Relaxed structures from a DFT study of the midpoint of the slip by 1/2[1-11] on (110) in a random bcc W0.75Re0.25 alloy

They can include metastable forms and reference structures, such as a clean host or a free molecule. Learned potentials proposed many of the starting structures, and made any amorphous part.

The alloy (18 Re and 54 W atoms), relaxed in r2SCAN with the slip held at 50% of its length:
72
Lattice="7.2748 -5.144 0 1.8187 10.2881 0 0.4547 -1.286 13.5259" pbc="T T T"
Re 3.629 1.277 1.032
Re 8.182 3.841 0.979
W 1.807 -1.285 1.09
W 7.278 -1.291 1.08
W 4.556 -1.226 1.086
W 0.9 1.265 1.112
Re 6.407 1.332 1.057
W 5.469 3.802 1.091
W 2.734 3.851 1.099
W 1.81 6.408 1.14
W 4.563 6.455 1.107
W 5.452 -3.872 1.19
W 5.033 1.284 3.405
W 3.176 -1.307 3.509
W 5.902 -1.333 3.511
W 2.276 1.276 3.47
W 1.357 3.878 3.497
W 4.105 3.874 3.538
W 6.836 3.921 3.461
W 3.177 6.443 3.506
W 2.24 9.007 3.474
Re 6.833 -3.815 3.574
Re 7.709 1.262 3.57
Re 5.909 6.393 3.587
W 4.988 -2.586 5.732
W 7.733 -2.58 5.74
W 1.356 0.001 5.717
W 4.104 0.019 5.71
W 6.804 -0.002 5.716
Re 3.164 2.553 5.672
Re 5.918 2.589 5.711
W 8.628 2.577 5.712
W 2.275 5.141 5.748
W 4.982 5.132 5.741
Re 7.713 5.128 5.739
W 4.089 7.716 5.734
W 6.819 -3.853 7.945
W 3.18 -1.292 7.935
W 4.986 1.29 7.932
W 7.721 1.291 7.939
Re 4.121 3.839 7.93
W 1.381 3.863 7.945
Re 3.168 6.436 7.934
Re 5.911 6.415 7.941
W 2.278 9.006 7.946
W 5.902 -1.293 7.963
W 2.289 1.291 7.954
W 6.81 3.859 7.966
W 4.984 -2.586 10.172
W 7.739 -2.561 10.189
W 1.371 0.01 10.166
Re 4.098 0.003 10.186
W 6.818 -0.007 10.171
W 3.185 2.594 10.193
W 5.9 2.584 10.173
W 8.654 2.563 10.178
W 7.725 5.149 10.182
W 2.309 5.152 10.167
Re 4.978 5.16 10.202
Re 4.114 7.745 10.163
W 6.822 -3.855 12.407
W 3.161 -1.302 12.384
W 5.911 -1.279 12.402
W 2.278 1.287 12.394
W 5.001 1.28 12.393
W 7.738 1.28 12.38
Re 4.105 3.831 12.44
Re 1.37 3.884 12.408
W 6.81 3.866 12.395
Re 3.179 6.401 12.398
W 5.906 6.425 12.419
W 2.278 9.004 12.398

The alloy (18 Re and 54 W atoms), relaxed in r2SCAN with the slip held at 50% of its length:
72
Lattice="7.2748 -5.144 0 1.8187 10.2881 0 -0.4547 1.286 13.5248" pbc="T T T"
W 4.561 -1.279 1.096
W 7.284 -1.289 1.101
W 0.901 1.278 1.102
Re 3.632 1.28 1.096
Re 6.404 1.282 1.079
Re 8.183 3.848 1.076
W 2.722 3.867 1.104
W 5.454 3.859 1.112
W 1.834 6.421 1.114
W 4.553 6.434 1.123
W 7.262 6.431 1.111
W 3.634 9.001 1.106
Re 6.351 -2.593 3.324
W 2.741 -0.026 3.324
W 5.483 -0.012 3.291
W 4.553 2.533 3.266
W 1.825 2.57 3.301
Re 7.265 2.592 3.285
W 0.903 5.162 3.34
W 2.711 7.735 3.301
Re 5.461 7.775 3.307
W 1.8 10.324 3.338
W 3.65 5.143 3.415
W 6.354 5.112 3.352
W 4.081 0.015 5.72
W 6.797 -0.012 5.743
W 0.435 2.562 5.695
W 3.191 2.611 5.705
W 5.918 2.601 5.695
W 1.364 7.668 5.716
W 4.099 7.691 5.694
Re 4.972 -2.597 5.766
W 1.363 -0.008 5.755
Re 2.251 5.137 5.776
Re 5.012 5.154 5.827
W 7.724 5.154 5.762
Re 3.177 -1.306 7.939
W 5.909 -1.289 7.936
W 2.268 1.287 7.948
W 7.733 1.295 7.945
Re 3.214 6.431 7.943
Re 2.273 8.99 7.93
W 6.829 -3.857 7.959
W 4.983 1.282 7.956
W 1.375 3.867 7.962
W 4.079 3.858 7.959
W 6.822 3.852 7.959
W 5.902 6.441 7.97
Re 1.392 0.022 10.148
W 4.995 -2.565 10.17
W 4.081 -0.008 10.169
W 6.834 0.014 10.181
W 0.455 2.582 10.172
Re 3.18 2.569 10.186
W 5.909 2.568 10.172
W 4.985 5.149 10.175
W 7.744 5.134 10.171
W 2.274 5.168 10.189
W 1.402 7.724 10.167
Re 4.074 7.738 10.2
W 6.837 -3.856 12.391
W 3.167 -1.291 12.409
W 5.914 -1.279 12.408
W 2.259 1.266 12.398
W 4.993 1.285 12.4
Re 7.726 1.309 12.411
W 4.1 3.848 12.413
W 1.381 3.86 12.41
W 6.821 3.861 12.393
Re 3.201 6.404 12.438
W 5.91 6.429 12.404
Re 2.251 8.986 12.425

The alloy (18 Re and 54 W atoms), relaxed in r2SCAN with the slip held at 50% of its length:
72
Lattice="7.2748 -5.144 0 1.8187 10.2881 0 1.364 0 13.5251" pbc="T T T"
W 4.558 -1.284 1.125
W 7.283 -1.282 1.095
W 0.902 1.276 1.11
Re 3.628 1.283 1.108
Re 6.387 1.279 1.095
W 5.462 3.846 1.113
W 2.723 3.861 1.107
Re 8.189 3.851 1.087
W 1.824 6.445 1.118
W 4.548 6.434 1.104
W 7.269 6.428 1.111
W 3.648 8.997 1.132
Re 6.372 -2.565 3.323
W 2.73 0.001 3.343
W 5.45 0.006 3.321
W 8.171 0.003 3.308
W 1.821 2.561 3.316
W 4.556 2.577 3.319
Re 7.266 2.581 3.34
W 3.649 5.149 3.344
W 9.084 5.131 3.334
W 6.361 5.158 3.342
W 2.734 7.716 3.347
Re 5.452 7.709 3.364
W 7.306 -1.276 5.527
W 6.343 1.276 5.537
Re 2.684 3.836 5.485
Re 5.487 3.885 5.51
W 1.807 6.423 5.514
Re 7.289 6.455 5.513
W 4.556 -1.312 5.564
W 0.883 1.287 5.551
W 3.643 1.303 5.552
W 8.141 3.868 5.563
W 3.631 8.994 5.593
W 4.528 6.383 5.667
W 5.929 2.585 7.927
W 2.317 5.141 7.911
Re 4.968 -2.594 7.975
W 7.717 -2.561 7.96
W 1.365 -0.01 7.982
W 4.085 -0.01 7.959
W 6.8 -0.011 7.967
W 3.194 2.578 7.961
W 8.667 2.575 7.959
Re 4.972 5.118 8.009
W 7.725 5.176 7.955
Re 4.102 7.718 8.035
W 6.814 -3.853 10.181
W 5.891 -1.295 10.177
W 8.647 -1.266 10.179
Re 3.205 -1.249 10.176
W 2.278 1.297 10.184
Re 5.001 1.294 10.179
W 7.738 1.274 10.178
W 4.095 3.871 10.192
W 6.807 3.861 10.175
W 9.554 3.852 10.195
W 3.214 6.437 10.193
Re 5.905 6.44 10.175
W 4.987 -2.572 12.402
W 7.733 -2.564 12.405
W 1.38 -0.008 12.398
W 4.092 -0.012 12.419
W 6.809 0.003 12.4
W 3.196 2.569 12.403
W 5.919 2.565 12.408
W 8.634 2.57 12.389
Re 5.013 5.119 12.424
W 7.725 5.148 12.391
Re 2.267 5.159 12.418
Re 4.08 7.701 12.405

The alloy (18 Re and 54 W atoms), relaxed in r2SCAN with the slip held at 50% of its length:
72
Lattice="7.2748 -5.144 0 1.8187 10.2881 0 -1.364 0 13.5234" pbc="T T T"
W 5.446 -3.859 1.099
W 1.83 -1.295 1.125
W 4.556 -1.277 1.117
W 7.275 -1.29 1.11
W 0.908 1.271 1.113
Re 3.633 1.288 1.106
Re 6.401 1.281 1.095
Re 8.194 3.848 1.075
W 2.718 3.861 1.111
W 5.466 3.85 1.112
W 1.815 6.441 1.125
W 4.545 6.437 1.092
Re 3.64 -2.58 3.348
Re 6.385 -2.564 3.328
W -0.018 -0.003 3.347
W 5.453 0.007 3.325
W 1.818 2.566 3.334
W 4.551 2.575 3.33
W 0.907 5.145 3.346
W 3.645 5.141 3.343
W 6.375 5.149 3.323
W 2.719 7.716 3.343
W 2.729 0.003 3.351
Re 7.257 2.583 3.376
Re 5.429 -3.864 5.547
Re 5.466 3.878 5.549
W 1.811 -1.292 5.565
W 4.542 -1.301 5.555
W 7.268 -1.301 5.558
W 0.9 1.294 5.568
W 3.637 1.299 5.557
W 6.363 1.278 5.56
Re 2.711 3.854 5.569
W 8.188 3.853 5.577
W 1.827 6.426 5.581
W 4.519 6.422 5.565
Re 3.625 -2.577 7.686
W 4.533 2.58 7.749
W 6.351 -2.575 7.787
W -0.03 -0.015 7.765
W 2.743 0.01 7.782
W 5.45 -0.018 7.792
W 7.27 2.547 7.775
W 1.809 2.574 7.82
W 0.935 5.14 7.797
W 6.358 5.144 7.775
Re 3.706 5.177 7.752
Re 2.721 7.721 7.871
W 3.158 -1.297 10.143
W 4.084 3.875 10.135
W 5.908 -1.262 10.223
W -0.43 1.305 10.176
W 4.991 1.291 10.196
W 1.348 3.856 10.244
W 6.85 3.863 10.193
W 0.48 6.436 10.208
Re 3.145 6.404 10.203
W 5.928 6.449 10.15
Re 2.304 9.021 10.194
Re 2.284 1.298 10.251
W 5 -2.565 12.409
W 1.364 -0.016 12.411
W 4.084 -0.003 12.421
Re 6.82 0.026 12.428
W 0.46 2.568 12.428
W 3.191 2.566 12.427
W 5.9 2.577 12.398
Re 2.291 5.118 12.424
W 4.994 5.143 12.392
W 7.741 5.139 12.408
Re 1.362 7.706 12.408
W 4.078 7.709 12.379

The alloy (18 Re and 54 W atoms), relaxed in r2SCAN with the slip held at 50% of its length:
72
Lattice="7.2748 -5.144 0 1.8187 10.2881 0 0.4547 -1.286 13.5267" pbc="T T T"
W 5.455 -3.859 1.104
W 1.829 -1.295 1.105
W 4.552 -1.279 1.121
W 7.273 -1.289 1.125
W 0.905 1.275 1.096
Re 3.621 1.294 1.089
Re 6.386 1.29 1.108
W 5.47 3.84 1.127
Re 8.194 3.848 1.1
W 2.722 3.855 1.128
W 1.815 6.441 1.13
W 4.563 6.435 1.117
W 7.261 -5.142 3.341
Re 3.645 -2.575 3.34
Re 6.377 -2.573 3.321
W 2.726 0.005 3.335
W 5.449 0.009 3.327
W 8.174 -0.001 3.341
W 1.821 2.563 3.333
W 4.554 2.573 3.329
W 3.646 5.146 3.341
W 6.373 5.149 3.333
W 2.719 7.721 3.338
Re 7.263 2.578 3.361
Re 5.428 -3.859 5.588
W 1.829 -1.294 5.557
W 4.542 -1.299 5.552
W 7.266 -1.295 5.562
W 0.9 1.29 5.567
W 3.648 1.305 5.559
W 6.363 1.279 5.579
Re 2.699 3.849 5.56
Re 5.467 3.876 5.567
W 8.183 3.854 5.583
W 1.816 6.422 5.572
W 4.521 6.418 5.586
W 7.276 -5.142 7.766
Re 3.634 -2.582 7.779
W 6.37 -2.569 7.796
W 2.731 -0.005 7.764
W 5.456 -0.02 7.78
W 8.215 -0.005 7.816
W 1.831 2.585 7.798
W 4.533 2.587 7.801
W 7.26 2.574 7.79
Re 3.65 5.133 7.79
W 6.348 5.144 7.803
Re 2.717 7.718 7.805
Re 1.842 -1.243 9.922
Re 3.64 1.273 9.943
W 5.452 -3.831 9.981
W 4.515 -1.276 10.009
W 0.919 1.234 9.998
W 6.369 1.271 10.003
W 8.175 3.876 10
Re 4.544 6.421 9.987
W 1.873 6.479 10.013
W 7.293 -1.272 10.057
W 2.737 3.841 10.112
W 5.421 3.89 10.058
W 6.825 -3.835 12.415
W 3.173 -1.325 12.41
W 5.902 -1.289 12.434
W 4.987 1.301 12.406
W 7.732 1.274 12.41
W 2.294 1.358 12.393
W 6.836 3.826 12.439
W 5.866 6.396 12.367
W 2.313 8.996 12.364
Re 4.109 3.843 12.532
Re 1.372 3.863 12.498
Re 3.152 6.414 12.461
